Relaxed structures from a DFT study of these cases:
- an O vacancy near the interface of amorphous Al2O3 on amorphous InGa3Zn2O8
- an O vacancy with added N near the interface of amorphous Al2O3 on amorphous InGa3Zn2O8

They can include metastable forms and reference structures, such as a clean host or a free molecule. Learned potentials proposed many of the starting structures, and made any amorphous part.

A periodic cell (Al52Ga30In10NO157Zn20, charge -1), relaxed in r2SCAN:
270
Lattice="11 0 0 0 11 0 0 0 25.3497" pbc="T T T"
O 7.867 9.357 0.216
Ga 8.342 3.919 0.276
O 0.304 9.911 0.277
In 2.519 3.895 0.423
Zn 7.534 0.298 0.639
Zn 3.628 0.681 0.708
O 5.606 7.189 0.67
Ga 5.543 5.234 0.946
Ga 9.597 9.089 0.92
Ga 3.463 7.349 0.977
O 3.689 5.472 1.123
O 8.967 5.487 1.117
O 5.822 3.195 1.197
O 1.54 7.735 1.176
In 0.013 6.2 1.268
O 9.005 2.839 1.623
O 3.021 2.3 1.683
Zn 10.947 2.87 1.718
O 3.317 10.081 1.71
O 0.375 0.991 1.777
Zn 1.459 9.711 1.9
O 9.007 10.55 2.113
O 6.293 0.339 2.157
O 0.817 4.461 2.32
O 9.889 7.793 2.322
Ga 6.072 2.082 2.607
O 6.021 5.511 2.774
Zn 8.322 6.378 2.773
O 3.958 7.806 2.756
O 7.281 7.987 3.065
Ga 10.294 0.365 3.177
Zn 8.747 3.626 3.334
Ga 5.645 7.287 3.332
Ga 3.875 9.838 3.435
In 7.318 10.006 3.447
Ga 2.858 2.006 3.464
O 0.409 9.83 3.601
O 0.983 6.709 3.829
O 7.313 2.409 3.929
O 4.685 2.516 3.859
Zn 4.822 4.552 3.905
Ga 10.746 8.064 3.954
O 2.893 0.326 4.106
Ga 1.306 4.798 4.076
O 10.029 1.876 4.276
O 8.724 5.223 4.309
Zn 2.828 7.121 4.307
O 5.452 9.731 4.365
O 1.787 2.936 4.582
O 3.143 5.201 4.641
O 8.73 10.665 4.888
O 2.986 8.899 5.017
O 5.18 7.203 5.147
Zn 1.649 10.344 5.143
Ga 8.331 1.493 5.221
Ga 5.513 2.407 5.572
O 5.936 4.22 5.604
O 10.066 7.975 5.618
O 0.552 4.7 5.812
Zn 10.704 2.924 5.911
Ga 4.656 8.839 5.97
O 6.673 1.081 6.088
In 7.828 4.973 6.244
Zn 4.82 5.827 6.384
O 8.768 2.837 6.498
In 2.455 3.83 6.546
Zn 10.802 6.331 6.624
O 4.068 2.405 6.731
In 9.158 9.549 6.68
O 0.621 10.277 6.707
O 4.559 10.438 6.974
O 7.12 9.134 7.17
Ga 6.336 10.775 7.425
O 0.968 2.473 7.467
O 9.251 5.693 7.482
O 1.42 7.035 7.474
O 6.339 5.997 7.601
O 3.67 5.064 7.712
Zn 1.48 0.591 7.827
O 4.254 8.042 7.763
Ga 0.924 8.725 7.792
O 8.894 0.223 8.066
O 10.156 8.766 8.396
Ga 4.466 1.91 8.457
In 8.077 2.197 8.503
O 6.159 1.175 8.679
Zn 2.98 6.688 8.712
Ga 3.886 9.782 8.667
In 6.213 7.788 8.762
O 3.175 0.717 8.892
Ga 5.491 4.81 8.933
O 7.173 4 9.024
O 2.069 9.491 8.964
Ga 0.418 2.77 9.275
Zn 8.861 5.117 9.277
O 9.68 3.213 9.516
O 5.569 9.717 9.544
O 0.31 0.863 9.681
O 4.53 3.291 9.654
O 1.697 3.973 9.82
Ga 9.631 10.944 9.786
O 4.875 6.28 9.907
O 7.84 7.177 9.908
Ga 9.54 7.858 9.86
O 10.247 6.245 10.279
Zn 1.985 0.076 10.43
O 8.259 1.011 10.538
Zn 6.305 0.26 10.585
O 2.378 6.939 10.738
Ga 3.138 3.323 10.859
O 9.79 9.433 10.898
In 0.892 5.466 11.215
O 3.094 9.869 11.381
O 2.458 1.756 11.544
In 9.155 2.594 11.694
Zn 7.727 6.241 11.706
Ga 4.258 6.388 11.716
O 10.965 3.663 11.934
O 5.389 1.137 11.978
Ga 2.281 8.393 12.019
O 8.185 4.429 12.13
O 3.507 4.654 12.079
O 5.962 6.788 12.348
Zn 3.796 0.233 12.636
Ga 9.812 8.975 12.734
O 10.361 1.187 12.803
O 8.361 7.824 12.836
Ga 1.152 1.53 12.894
O 0.623 8.305 12.923
O 3.492 7.498 13.098
O 0.742 5.675 13.337
Ga 6.582 8.151 13.445
O 2.008 0.061 13.583
Ga 6.173 1.76 13.559
O 6.063 9.865 13.619
O 8.059 2.058 13.696
O 6.026 3.647 13.685
Al 0.074 4.1 13.663
Zn 4.175 4.144 13.815
Al 7.799 4.086 13.837
O 1.331 2.926 14.035
O 9.634 10.055 14.143
Al 0.71 7.12 14.31
Ga 9.479 0.951 14.573
O 9.55 4.077 14.555
O 7.483 5.625 14.783
N 5.122 1.216 14.972
Al 3.774 7.605 14.981
O 3.55 9.468 15.002
Al 5.163 10.403 15.034
O 4.186 5.745 15.086
O 5.752 7.615 15.119
O 10.264 7.356 15.21
Al 2.086 10.511 15.269
O 2.082 6.912 15.365
O 3.248 3.495 15.552
Al 5.878 5.769 15.659
Al 8.787 6.527 15.703
O 10.626 1.984 15.829
Al 1.473 2.591 15.822
Al 9.689 9.37 15.815
Al 2.552 5.185 15.877
O 0.582 9.757 16.012
O 2.284 1.049 16.081
Al 4.726 2.609 16.126
O 0.836 4.343 16.124
O 8.257 8.24 16.073
O 8.755 10.997 16.169
Al 9.88 3.58 16.343
O 5.838 4.064 16.468
O 5.629 9.769 16.627
Al 6.619 8.269 16.703
O 8.172 2.736 16.856
O 8.979 5.154 16.906
O 3.995 7.695 17.087
O 6.674 6.41 17.18
Al 7.373 4.259 17.328
Al 8.123 1.055 17.442
O 2.824 10.225 17.535
O 2.662 5.304 17.636
Al 4.26 9.32 17.642
O 4.362 1.95 17.706
Al 1.048 9.65 17.75
Al 2.704 1.071 17.923
O 1.591 2.584 17.854
Al 2.806 6.958 18.145
O 10.354 3.505 18.21
Al 1.19 4.379 18.199
O 1.423 8.011 18.277
O 10.254 9.166 18.286
O 6.664 0.56 18.364
O 6.883 8.534 18.486
O 0.936 0.235 18.632
O 9.439 0.938 18.642
Al 10.996 1.864 18.604
O 0.162 5.795 18.559
Al 9.525 5.073 18.918
Al 7.279 6.806 18.877
O 7.554 4.703 19.048
Al 10.76 7.489 18.984
O 9.013 6.849 19.096
Al 5.249 1.52 19.188
O 4.679 9.359 19.423
Al 9.595 10.358 19.426
Al 6.519 10.011 19.495
O 3.426 0.922 19.682
O 3.508 6.827 19.762
O 1.9 4.317 20.058
O 6.025 6.397 20.084
O 6.071 2.813 20.194
O 0.552 1.921 20.318
O 8.103 10.189 20.282
Al 1.102 0.182 20.508
Al 6.235 4.63 20.485
Al 4.952 7.792 20.539
O 5.691 0.365 20.603
O 2.199 9.754 20.627
O 9.873 4.732 20.659
O 0.236 7.486 20.716
Al 3.875 10.503 20.703
Al 3.014 5.497 20.794
O 10.559 10.36 20.861
Al 1.415 3.079 21.229
O 4.445 4.581 21.348
O 6.312 8.76 21.279
Al 0.15 5.814 21.533
Al 1.796 8.168 21.524
Al 6.681 1.678 21.55
O 3.726 8.252 21.832
O 1.916 6.285 21.941
Al 7.69 9.63 21.899
O 8.36 2.367 21.96
O 7.273 4.873 22.008
Al 8.949 4.216 22.078
O 1.113 0.421 22.329
O 2.775 2.479 22.263
O 0.515 4.008 22.401
O 3.982 10.951 22.522
Al 4.235 3.397 22.648
Al 10.719 10.222 22.638
O 7.083 0.129 22.768
O 9.877 5.971 22.825
O 9.16 9.082 22.759
O 5.713 2.449 22.86
O 0.895 8.837 23.049
Al 2.574 0.868 23.076
Al 6.657 5.762 23.41
O 5.091 6.399 23.35
Al 4.287 7.909 23.441
Al 9.347 7.471 23.54
Al 5.452 10.819 23.525
Al 8.778 1.749 23.574
O 10.068 0.567 23.943
O 9.339 3.605 23.93
O 7.654 7.123 23.979
O 5.508 9.121 24.048
Al 0.107 4.012 24.072
O 4.121 3.496 24.422
O 2.98 8.033 24.613
O 2.186 0.601 24.74
Al 5.767 2.588 24.76
O 6.717 4.606 24.815
Al 1.144 8.399 24.78
O 5.207 0.849 24.934
O 7.589 1.949 24.883
O 0.977 5.208 25.001
O 10.347 7.715 24.992
Al 6.666 8.191 25.032
O 0.598 2.645 25.105
Al 0.479 0.779 25.265

A periodic cell (Al52Ga30In10NO157Zn20, charge +2, net moment 1 μB), relaxed in r2SCAN:
270
Lattice="11 0 0 0 11 0 0 0 25.3497" pbc="T T T"
Ga 8.396 3.858 0.228
O 7.917 9.413 0.181
O 0.288 9.91 0.281
In 2.499 3.861 0.445
O 5.65 7.065 0.479
Zn 7.616 0.364 0.738
Zn 3.639 0.653 0.684
Ga 9.602 9.089 0.927
Ga 5.516 5.133 0.965
Ga 3.294 7.274 1.048
O 5.802 3.179 1.217
O 3.668 5.442 1.16
O 8.937 5.429 1.156
In 10.952 6.165 1.25
O 1.455 7.723 1.225
O 8.986 2.787 1.63
O 3.004 2.257 1.678
Zn 10.925 2.837 1.719
O 3.286 10.088 1.734
O 0.375 0.958 1.781
Zn 1.425 9.777 1.916
O 8.983 10.549 2.133
O 6.27 0.341 2.169
O 0.788 4.438 2.308
O 9.82 7.784 2.32
Ga 6.022 2.074 2.633
Zn 8.255 6.397 2.737
O 3.933 7.768 2.745
O 5.966 5.524 2.775
O 7.157 8 2.867
Ga 10.273 0.363 3.179
Zn 8.668 3.68 3.272
Ga 5.596 7.28 3.407
In 7.271 9.981 3.436
Ga 2.807 1.973 3.456
Ga 3.839 9.838 3.452
O 0.354 9.809 3.608
O 4.625 2.526 3.855
O 7.264 2.458 3.939
Zn 4.745 4.566 3.897
O 0.892 6.681 3.853
Ga 10.671 8.051 3.951
Ga 1.236 4.774 4.069
O 2.856 0.309 4.151
O 9.979 1.835 4.295
O 8.654 5.253 4.295
Zn 2.732 7.103 4.282
O 5.414 9.652 4.368
O 1.737 2.919 4.565
O 3.074 5.202 4.659
O 8.622 10.649 4.908
O 2.938 8.858 5.005
Zn 1.586 10.296 5.137
Ga 8.268 1.496 5.201
O 5.193 7.16 5.21
Ga 5.444 2.431 5.559
O 5.851 4.242 5.618
O 9.963 7.959 5.617
O 0.465 4.656 5.802
Zn 10.646 2.875 5.87
Ga 4.583 8.778 5.981
O 6.592 1.092 6.052
In 7.756 4.963 6.203
Zn 4.729 5.803 6.444
O 8.693 2.838 6.507
In 2.39 3.815 6.514
Zn 10.679 6.282 6.556
O 3.999 2.39 6.716
In 9.072 9.537 6.678
O 0.489 10.235 6.669
O 4.479 10.383 6.964
O 7.037 9.118 7.195
Ga 6.259 10.767 7.324
O 0.912 2.404 7.418
O 1.258 7.001 7.449
O 9.129 5.715 7.493
Zn 1.464 0.526 7.724
O 6.252 5.945 7.69
O 3.547 5.043 7.75
O 4.147 7.97 7.782
Ga 0.772 8.685 7.761
O 8.82 0.227 8.045
Ga 4.394 1.855 8.421
In 8.004 2.175 8.492
O 10.039 8.819 8.501
Ga 3.794 9.724 8.646
O 6.087 1.111 8.653
Zn 2.779 6.631 8.707
In 6.112 7.772 8.777
O 3.094 0.68 8.866
O 1.961 9.491 8.852
Ga 5.422 4.775 8.982
O 7.098 3.941 9.135
Ga 0.334 2.693 9.177
Zn 8.732 5.064 9.237
O 4.465 3.235 9.625
O 9.63 3.191 9.559
O 5.407 9.631 9.607
O 0.2 0.844 9.696
Ga 9.564 10.868 9.739
O 1.535 3.939 9.817
O 4.776 6.198 10.025
Ga 9.408 7.886 9.957
O 7.668 7.362 10.065
Zn 1.823 10.98 10.32
Zn 6.296 0.147 10.463
O 8.196 0.945 10.544
O 9.885 6.181 10.476
O 1.907 6.87 10.575
Ga 3.034 3.335 10.753
O 9.787 9.458 11.001
In 0.616 5.34 11.212
O 2.873 9.74 11.278
O 2.452 1.723 11.457
In 9.148 2.523 11.67
Zn 7.894 6.203 11.745
Ga 4.425 6.159 11.837
Ga 2.093 8.216 11.835
O 5.366 0.753 12.032
O 0.023 3.468 12.132
O 3.529 4.491 12.115
O 8.172 4.333 12.188
Zn 3.621 0.12 12.396
O 6.08 6.644 12.536
Ga 1.074 1.597 12.731
O 10.326 1.04 12.845
O 3.481 7.449 12.839
O 8.451 7.883 12.93
Ga 9.83 9.148 12.86
O 0.575 8.348 13.039
O 0.54 5.687 13.331
O 1.978 0.102 13.463
Ga 6.342 1.111 13.521
Ga 6.706 8.144 13.48
O 8.006 1.966 13.633
Zn 3.594 3.401 13.732
O 6.738 10.118 13.845
Al 7.939 3.958 13.896
Al 0.205 4.068 13.906
O 1.571 2.836 14.006
O 6.102 3.808 14.077
Al 0.593 7.098 14.347
N 5.321 2.551 14.444
O 9.651 10.05 14.487
Ga 9.546 1.02 14.612
O 9.581 3.819 14.589
Al 3.708 7.474 14.627
O 7.631 5.607 14.767
O 4.077 5.678 14.835
Al 5.836 5.502 15.046
O 5.729 7.519 15.013
O 3.42 9.286 15.028
Al 2.077 10.521 15.085
O 2.064 6.93 15.27
O 10.24 7.366 15.458
Al 7.341 10.045 15.501
O 3.167 3.547 15.759
O 0.79 4.353 15.794
Al 2.525 5.246 15.833
O 10.692 1.925 15.917
Al 1.554 2.56 15.866
Al 8.616 6.626 15.924
O 8.23 0.448 15.996
O 2.418 0.995 16.008
O 8.141 8.517 16.014
Al 10.056 9.084 16.036
O 0.772 9.724 16.009
Al 4.772 3.017 16.248
Al 9.925 3.623 16.401
O 5.865 9.791 16.434
O 5.801 4.412 16.575
Al 4.18 9.463 16.616
O 8.129 2.963 16.936
O 9.155 5.215 16.933
Al 6.257 8.039 16.885
O 7.113 6.486 17.175
O 4.371 7.78 17.18
Al 7.409 4.575 17.341
Al 8.073 1.32 17.525
O 4.505 1.986 17.604
O 2.688 5.428 17.588
O 3.055 10.249 17.606
Al 1.304 9.691 17.734
O 1.694 2.622 17.791
Al 2.854 1.08 17.883
O 10.308 9.182 18.034
O 10.458 3.5 18.201
Al 3.067 7.062 18.18
O 1.579 8.03 18.212
O 6.67 0.652 18.349
Al 1.403 4.392 18.4
O 9.49 0.889 18.514
Al 0.073 1.849 18.544
O 6.921 8.572 18.489
O 1.061 0.253 18.567
O 0.307 5.759 18.625
Al 9.631 5.09 18.934
Al 10.954 7.473 18.95
Al 7.472 6.927 18.981
O 7.678 4.844 19.094
O 9.207 6.938 19.089
Al 5.292 1.62 19.195
Al 9.587 10.296 19.333
Al 6.511 10.113 19.379
O 3.564 1.004 19.626
O 4.88 9.405 19.735
O 3.615 6.841 19.816
O 6.076 2.99 20.134
O 2.097 4.266 20.101
O 6.127 6.498 20.085
O 0.641 1.929 20.248
O 8.093 10.089 20.226
Al 1.141 0.176 20.471
Al 6.336 4.765 20.514
O 5.847 0.534 20.636
O 2.292 9.787 20.622
O 9.938 4.738 20.665
O 0.368 7.552 20.67
Al 5.069 7.876 20.677
O 10.596 10.341 20.745
Al 3.951 10.576 20.682
Al 3.097 5.549 20.879
Al 1.458 3.054 21.265
Al 6.697 1.888 21.482
O 4.542 4.727 21.521
Al 0.181 5.871 21.523
Al 1.883 8.185 21.56
O 6.405 8.562 21.704
Al 7.75 9.594 21.901
O 8.379 2.38 21.969
O 7.334 4.925 22.045
O 1.92 6.271 21.959
O 3.747 8.138 21.957
Al 9.034 4.243 22.143
O 1.144 0.434 22.269
O 2.836 2.465 22.267
O 0.532 3.982 22.403
O 4.055 10.95 22.5
Al 10.766 10.21 22.581
Al 4.257 3.425 22.699
O 9.249 9.085 22.704
O 9.918 6.056 22.752
O 7.245 0.117 22.861
O 5.746 2.485 22.857
O 0.952 8.859 23.049
Al 2.611 0.838 23.061
Al 8.57 1.379 23.455
Al 6.751 5.755 23.496
Al 9.39 7.501 23.523
Al 5.522 10.854 23.536
Al 4.297 8.008 23.585
O 5.143 6.453 23.677
O 10.075 0.503 23.867
O 9.359 3.791 23.945
O 7.726 7.129 24.021
Al 0.123 3.982 24.08
O 5.489 9.201 24.197
O 4.141 3.53 24.456
O 2.182 0.561 24.71
O 2.952 8.034 24.7
Al 5.798 2.616 24.773
O 6.722 4.54 24.824
Al 1.12 8.41 24.801
O 5.201 0.9 24.909
O 7.627 1.935 24.869
O 0.993 5.184 25.009
O 10.36 7.709 24.989
Al 6.742 8.239 25.013
O 0.583 2.608 25.106
Al 0.469 0.762 25.234

A periodic cell (Al52Ga30In10NO157Zn20, charge -1), relaxed in r2SCAN:
270
Lattice="11 0 0 0 11 0 0 0 25.3497" pbc="T T T"
Ga 8.374 3.944 0.237
O 7.883 9.42 0.223
O 0.301 9.94 0.269
In 2.514 3.921 0.455
Zn 7.635 0.388 0.734
Zn 3.639 0.689 0.695
O 5.602 7.219 0.716
Ga 9.596 9.11 0.932
Ga 5.54 5.254 0.971
Ga 3.459 7.373 0.981
O 3.685 5.497 1.144
O 5.811 3.213 1.207
O 8.973 5.48 1.174
O 1.53 7.756 1.192
In 0.011 6.211 1.297
O 8.986 2.827 1.592
O 3.015 2.301 1.677
Zn 10.924 2.872 1.708
O 3.306 10.096 1.699
O 0.375 0.995 1.781
Zn 1.444 9.751 1.906
O 9.004 10.582 2.13
O 6.285 0.357 2.152
O 0.821 4.446 2.321
O 9.871 7.819 2.326
Ga 6.048 2.098 2.615
O 6.002 5.52 2.802
Zn 8.307 6.397 2.796
O 3.931 7.818 2.769
O 7.263 8.003 3.068
Ga 10.293 0.384 3.2
Zn 8.728 3.645 3.294
Ga 5.625 7.301 3.341
Ga 3.843 9.827 3.429
Ga 2.838 1.995 3.455
In 7.289 10.02 3.462
O 0.394 9.838 3.608
O 0.928 6.688 3.826
O 7.31 2.433 3.907
O 4.659 2.51 3.863
Zn 4.791 4.549 3.912
Ga 10.722 8.077 3.958
O 2.865 0.315 4.103
Ga 1.283 4.771 4.09
O 10.005 1.888 4.291
O 8.704 5.218 4.316
Zn 2.777 7.113 4.288
O 5.418 9.711 4.354
O 1.781 2.924 4.583
O 3.112 5.207 4.641
O 8.714 10.672 4.885
O 2.946 8.884 5.013
Ga 8.284 1.5 5.212
O 5.173 7.193 5.159
Zn 1.631 10.347 5.161
Ga 5.448 2.378 5.591
O 5.886 4.191 5.62
O 10.007 7.962 5.606
O 0.509 4.661 5.82
Zn 10.638 2.897 5.947
O 6.612 1.028 6.014
Ga 4.614 8.821 5.963
In 7.782 4.941 6.226
Zn 4.767 5.811 6.373
O 8.695 2.819 6.524
In 2.401 3.776 6.57
Zn 10.735 6.307 6.577
In 9.125 9.55 6.673
O 0.559 10.239 6.694
O 4.016 2.371 6.753
O 4.512 10.409 6.968
O 7.082 9.127 7.157
O 1.352 7.008 7.429
Ga 6.289 10.764 7.419
O 0.916 2.398 7.461
O 9.189 5.69 7.478
O 6.289 5.97 7.614
O 3.622 5.04 7.7
O 4.194 8.014 7.754
Ga 0.874 8.692 7.78
Zn 1.433 0.509 7.872
O 8.877 0.205 8.068
O 10.108 8.735 8.399
Ga 4.453 1.869 8.479
In 7.992 2.138 8.542
O 6.129 1.161 8.629
Zn 2.901 6.653 8.67
In 6.154 7.791 8.727
Ga 3.841 9.764 8.663
O 3.15 0.689 8.907
Ga 5.441 4.793 8.921
O 2.014 9.492 8.935
O 7.121 3.976 9.074
Zn 8.807 5.024 9.23
Ga 0.377 2.678 9.274
O 9.633 3.141 9.505
O 5.511 9.696 9.544
O 4.483 3.283 9.642
O 0.282 0.797 9.702
O 1.629 3.956 9.737
Ga 9.45 7.844 9.84
Ga 9.594 10.906 9.784
O 4.786 6.26 9.903
O 7.722 7.301 9.971
O 10.025 6.188 10.34
Zn 2.047 0.092 10.494
O 8.21 0.904 10.594
O 2.119 6.89 10.58
Ga 3.071 3.315 10.805
O 9.783 9.399 10.91
Zn 6.237 10.826 11.044
In 0.748 5.381 11.096
O 3.07 9.757 11.356
O 2.309 1.803 11.45
In 9.102 2.509 11.664
Ga 4.356 6.248 11.712
Zn 7.828 6.19 11.653
Ga 2.197 8.265 11.837
O 10.942 3.541 11.887
O 5.238 1.147 12.122
O 8.232 4.39 12.135
O 3.462 4.606 12.064
O 6.028 6.54 12.389
Ga 9.784 8.996 12.73
O 5.939 9.71 12.741
Zn 4.088 10.635 12.817
O 10.365 1.14 12.864
Ga 1.183 1.496 12.873
O 3.476 7.416 12.939
O 8.389 7.783 12.888
O 0.606 8.287 12.907
O 0.654 5.599 13.221
Ga 6.537 8.098 13.256
O 2.071 0.025 13.515
Ga 6.083 1.818 13.604
O 8.02 2.089 13.632
Al 0.033 4.017 13.591
O 5.995 3.7 13.695
Al 7.802 4.047 13.817
Zn 4.117 4.069 13.79
O 1.278 2.869 14.08
Al 0.719 7.019 14.182
O 9.642 10.018 14.245
Ga 9.427 0.992 14.535
O 9.57 4.05 14.572
O 7.513 5.562 14.806
Al 3.729 7.463 14.77
O 4.188 5.686 15.014
O 5.775 7.599 14.977
O 3.307 9.265 15.05
O 2.069 6.785 15.237
O 10.32 7.291 15.176
Al 1.974 10.486 15.155
N 5.418 1.384 15.272
O 3.237 3.455 15.588
Al 5.878 5.765 15.576
Al 8.791 6.493 15.676
Al 9.922 9.015 15.689
O 8.23 0.362 15.935
O 10.541 1.937 15.931
Al 1.459 2.548 15.864
Al 2.546 5.151 15.897
O 0.588 9.698 16.049
O 2.23 0.959 16.087
O 8.325 8.23 16.057
Al 6.435 0.271 16.182
O 0.837 4.311 16.179
Al 4.751 2.74 16.277
Al 9.929 3.658 16.375
O 5.713 9.727 16.383
O 5.802 4.178 16.569
Al 6.628 8.221 16.628
Al 4.049 9.347 16.665
O 8.199 2.943 16.921
O 9.07 5.246 16.93
O 4.093 7.646 16.974
O 6.748 6.42 17.127
Al 7.381 4.466 17.344
Al 8.327 1.305 17.451
O 2.697 5.352 17.642
O 2.931 10.189 17.635
O 4.311 1.969 17.819
Al 1.119 9.638 17.808
Al 2.686 1.005 17.94
O 1.629 2.578 17.854
O 6.784 0.519 17.982
Al 1.242 4.401 18.244
Al 2.955 7.02 18.156
O 1.481 7.969 18.217
O 10.381 3.515 18.255
O 10.338 9.174 18.333
O 6.905 8.605 18.373
O 1.001 0.262 18.624
O 9.512 0.901 18.636
Al 0.055 1.892 18.627
O 0.198 5.786 18.627
Al 7.335 6.924 18.864
Al 9.544 5.106 18.974
Al 10.825 7.488 18.995
O 7.593 4.812 19.076
O 9.063 6.912 19.095
Al 6.489 10.165 19.269
Al 4.937 1.74 19.444
Al 9.559 10.304 19.449
O 4.864 9.438 19.695
O 3.361 0.891 19.835
O 3.57 6.89 19.797
O 1.978 4.315 20.058
O 6.075 6.532 20.056
O 5.949 3.048 20.167
O 8.02 10.058 20.212
O 0.579 1.957 20.334
O 5.968 0.633 20.415
Al 1.092 0.214 20.521
Al 6.242 4.811 20.516
Al 5.038 7.892 20.649
O 2.073 9.693 20.559
O 9.866 4.751 20.706
O 0.23 7.519 20.725
Al 3.024 5.563 20.801
Al 3.738 10.316 20.752
O 10.498 10.471 20.884
Al 1.433 3.122 21.259
O 4.453 4.713 21.41
Al 6.691 1.919 21.452
Al 0.131 5.856 21.562
Al 1.759 8.168 21.557
O 6.331 8.591 21.713
O 1.909 6.321 21.938
O 3.682 8.376 21.869
Al 7.696 9.596 21.894
O 8.35 2.429 21.962
O 7.263 4.963 22.039
Al 8.946 4.295 22.169
O 1.191 0.404 22.314
O 2.811 2.531 22.268
O 0.547 4.067 22.422
O 4.067 0 22.451
Al 4.24 3.499 22.683
O 9.181 9.102 22.748
Al 10.73 10.237 22.65
O 7.197 0.167 22.803
O 5.722 2.53 22.829
O 9.859 6.066 22.804
Al 2.642 0.906 23.064
O 0.891 8.854 23.062
Al 8.549 1.429 23.448
O 5.068 6.471 23.401
Al 6.64 5.84 23.459
Al 4.306 8.006 23.47
Al 5.501 10.861 23.528
Al 9.325 7.518 23.576
O 10.05 0.545 23.881
O 9.334 3.789 23.947
Al 0.1 4.02 24.091
O 7.656 7.158 24.079
O 5.461 9.218 24.188
O 4.126 3.558 24.442
O 2.969 8.062 24.623
O 2.198 0.621 24.713
Al 5.774 2.65 24.767
O 6.699 4.629 24.827
Al 1.139 8.416 24.8
O 5.166 0.934 24.876
O 7.59 1.953 24.853
O 0.976 5.215 25.024
O 10.348 7.738 25.012
O 0.579 2.64 25.098
Al 6.656 8.253 25.096
Al 0.485 0.796 25.249
